Relaxed surfaces of BaZn2Ir2 (I4/mmm)

Miller indices refer to the conventional cell with roughly a = 4.3 Å, c = 10.9 Å. A slab's termination, or an adsorbate's site, needn't be the most stable one. Unless it was free, the lattice is the bulk crystal's, which may come from another functional.

A (001) slab (2 Ba, 4 Ir and 4 Zn atoms), relaxed in r2SCAN with the first 5 atoms held:
10
Lattice="4.4305 0 0 0 4.4305 0 0 0 24.6971" pbc="T T F"
Ir 0 0 10.328
Zn 2.215 0 11.675
Zn 0 2.215 11.675
Ir 2.215 2.215 13.022
Ba 0 0 14.236
Ir 0 0 7.997
Ba 2.215 2.215 8.736
Ir 2.215 2.215 15.484
Zn 2.215 0 16.688
Zn 0 2.215 16.688

A (001) slab (2 Ba, 4 Ir and 4 Zn atoms), relaxed in r2SCAN with the first 6 atoms held:
10
Lattice="4.4305 0 0 0 4.4305 0 0 0 24.6971" pbc="T T F"
Ir 0 0 6.747
Ba 2.215 2.215 7.486
Ir 0 0 9.078
Zn 2.215 0 10.425
Zn 0 2.215 10.425
Ir 2.215 2.215 11.772
Ba 0 0 12.864
Ir 2.215 2.215 14.215
Zn 2.215 0 15.39
Zn 0 2.215 15.39

A (001) slab (2 Ba, 4 Ir and 4 Zn atoms), relaxed in r2SCAN with the first 7 atoms held:
10
Lattice="4.4305 0 0 0 4.4305 0 0 0 24.6971" pbc="T T F"
Zn 2.215 0 6.759
Zn 0 2.215 6.759
Ir 2.215 2.215 7.964
Ba 0 0 9.211
Ir 2.215 2.215 10.425
Zn 2.215 0 11.772
Zn 0 2.215 11.772
Ir 0 0 12.972
Ba 2.215 2.215 14.68
Ir 0 0 15.315

A (001) slab with C added as an adsorbate (4 Ba, 1 C, 8 Ir and 8 Zn atoms), relaxed in r2SCAN with the first 14 atoms held:
21
Lattice="4.4305 4.4305 0 -4.4305 4.4305 0 0 0 24.6971" pbc="T T F"
Zn 0 2.215 6.759
Zn -2.215 4.43 6.759
Zn 2.215 4.43 6.759
Zn 0 6.646 6.759
Ir -2.215 2.215 7.964
Ir 2.215 2.215 7.964
Ba 0 0 9.211
Ba 0 4.43 9.211
Ir -2.215 2.215 10.425
Ir 2.215 2.215 10.425
Zn 0 2.215 11.772
Zn -2.215 4.43 11.772
Zn 2.215 4.43 11.772
Zn 0 6.646 11.772
Ir 0 0.043 13.04
Ir 0 4.387 13.039
Ba -1.993 6.645 14.507
Ba 1.993 6.645 14.507
Ir 0 0.51 15.423
Ir 0 3.921 15.423
C 0 2.216 16.038

A (001) slab (4 Ba, 8 Ir and 8 Zn atoms), relaxed in r2SCAN with the first 14 atoms held:
20
Lattice="4.4305 4.4305 0 -4.4305 4.4305 0 0 0 24.6971" pbc="T T F"
Zn 0 2.215 6.759
Zn -2.215 4.43 6.759
Zn 2.215 4.43 6.759
Zn 0 6.646 6.759
Ir -2.215 2.215 7.964
Ir 2.215 2.215 7.964
Ba 0 0 9.211
Ba 0 4.43 9.211
Ir -2.215 2.215 10.425
Ir 2.215 2.215 10.425
Zn 0 2.215 11.772
Zn -2.215 4.43 11.772
Zn 2.215 4.43 11.772
Zn 0 6.646 11.772
Ir 0 0.002 12.966
Ir 0 4.428 12.966
Ba -1.774 6.645 14.662
Ba 1.774 6.645 14.662
Ir 0 0.99 15.131
Ir 0 3.441 15.131

A (001) slab with O added as an adsorbate (4 Ba, 8 Ir, 1 O and 8 Zn atoms), relaxed in r2SCAN with the first 14 atoms held:
21
Lattice="4.4305 4.4305 0 -4.4305 4.4305 0 0 0 24.6971" pbc="T T F"
Zn 0 2.215 6.759
Zn -2.215 4.43 6.759
Zn 2.215 4.43 6.759
Zn 0 6.646 6.759
Ir -2.215 2.215 7.964
Ir 2.215 2.215 7.964
Ba 0 0 9.211
Ba 0 4.43 9.211
Ir -2.215 2.215 10.425
Ir 2.215 2.215 10.425
Zn 0 2.215 11.772
Zn -2.215 4.43 11.772
Zn 2.215 4.43 11.772
Zn 0 6.646 11.772
Ir 0.002 4.431 12.941
Ir 4.428 4.431 12.941
Ba 2.215 2.566 14.732
Ba 2.215 6.309 14.727
Ir -3.784 4.437 15.187
Ir -0.647 4.437 15.187
O -2.215 4.437 16.295
